Relaxed structures: AlAs0.875P0.125/AlP0.5Sb0.5 on GaAs(001)

Each layer is strained to the substrate's lattice, and an alloy is one quasirandom cell.

Bulk AlP0.5Sb0.5, strained in its (001) plane (AlP0.5Sb0.5), relaxed in r2SCAN+rVV10:
{"group": "C2", "cell": {"a": 11.302, "b": 11.302, "c": 11.881, "beta": 90.0}, "sites": [["Al", "2a", 0, 0.2472, 0], ["Al", "2a", 0, 0.7715, 0], ["Al", "2b", 0, 0.231, 0.5], ["Al", "2b", 0, 0.748, 0.5], ["Al", "4c", 0.0074, 0.0092, 0.7639], ["Al", "4c", 0.0124, 0.4875, 0.7647], ["Al", "4c", 0.2295, 0.2497, 0.7506], ["Al", "4c", 0.2375, 0.0115, 0.5153], ["Al", "4c", 0.2409, 0.9918, 0.0116], ["Al", "4c", 0.2492, 0.2515, 0.2225], ["P", "4c", 0.1155, 0.1257, 0.6333], ["P", "4c", 0.1198, 0.1247, 0.1181], ["P", "4c", 0.1253, 0.8829, 0.882], ["P", "4c", 0.1266, 0.3669, 0.8837], ["Sb", "4c", 0.1254, 0.37, 0.3691], ["Sb", "4c", 0.1262, 0.8803, 0.369], ["Sb", "4c", 0.1289, 0.6254, 0.1197], ["Sb", "4c", 0.1334, 0.6242, 0.6322]]}

A superlattice of the two layers (48 Al, 21 As, 17 P and 10 Sb atoms), relaxed in r2SCAN:
96
Lattice="7.9917 0 0 0 7.9917 0 0 0 34.7062" pbc="T T T"
Al 7.958 0.009 0.592
Al 7.948 3.988 0.595
Al 4.026 0.123 0.696
Al 4.042 3.864 0.695
As 1.97 0.021 2.039
As 1.972 3.971 2.033
P 6.022 3.97 2.044
As 6.022 0.021 2.095
Al 5.996 5.94 3.429
Al 1.997 5.989 3.446
Al 1.963 1.998 3.495
Al 6.029 2.049 3.478
As 4 2.007 4.879
As 4.001 5.983 4.87
As 7.988 5.983 4.88
As 7.987 2.007 4.954
Al 3.994 3.997 6.319
Al 4.001 7.989 6.306
Al 7.986 7.968 6.341
Al 0.002 4.018 6.354
As 2.011 4.01 7.763
As 5.981 4.009 7.764
As 2.01 7.978 7.764
As 5.981 7.977 7.764
Al 2.002 2.007 9.178
Al 5.99 1.998 9.175
Al 2.044 5.984 9.221
Al 5.948 5.993 9.217
As 3.998 2.009 10.609
As 7.989 2.011 10.607
P 3.998 5.981 10.606
As 7.99 5.982 10.605
Al 4.035 4.042 12.021
Al 3.986 7.944 11.968
Al 0.012 7.99 12.011
Al 7.949 4 12.064
As 2.01 4.009 13.44
P 5.979 4.01 13.432
As 2.013 7.978 13.441
As 5.98 7.981 13.384
Al 5.967 2.014 14.775
Al 5.993 5.982 14.811
Al 2.022 2.002 14.857
Al 2 5.989 14.894
As 7.959 1.977 16.207
As 4.028 1.984 16.285
As 4.03 6.013 16.293
As 7.961 6.01 16.284
Al 7.872 3.959 17.632
Al 7.972 0.035 17.717
Al 4.136 3.998 17.684
Al 4.009 0.003 17.767
P 1.971 0.038 19.086
P 6.014 0.021 19.096
P 6.027 3.966 19.118
Sb 1.986 3.98 19.169
Al 6.098 6.002 20.403
Al 6.009 1.976 20.502
Al 1.855 6.183 20.562
Al 1.994 1.83 20.658
P 4.051 1.912 21.921
P 7.946 1.946 21.928
P 7.921 6.059 21.931
Sb 4.028 6.033 22.013
Al 7.972 4 23.189
Al 7.856 0.014 23.358
Al 3.995 3.783 23.359
Al 4.164 0.172 23.536
P 6.069 0.085 24.929
Sb 1.932 3.917 24.938
Sb 1.961 0.051 24.958
Sb 6.04 3.959 24.955
Al 6.003 6.19 26.343
Al 6.145 1.844 26.525
Al 2.018 5.973 26.525
Al 1.805 1.988 26.708
Sb 4.033 1.95 28.097
P 7.908 1.919 28.117
Sb 7.941 6.034 28.094
Sb 4.073 6.064 28.113
Al 7.817 3.825 29.508
Al 7.983 0.139 29.699
Al 4.211 3.998 29.685
Al 3.987 0.021 29.868
Sb 1.959 3.962 31.025
P 6.045 0.048 31.121
P 1.934 0.074 31.137
P 6.079 3.939 31.122
Al 6.159 5.997 32.382
Al 6.014 1.984 32.549
Al 1.808 6.123 32.489
Al 1.993 1.912 32.658
P 4.032 1.983 33.942
Sb 4.016 5.995 33.881
P 7.965 1.989 33.956
P 7.946 6.008 33.951
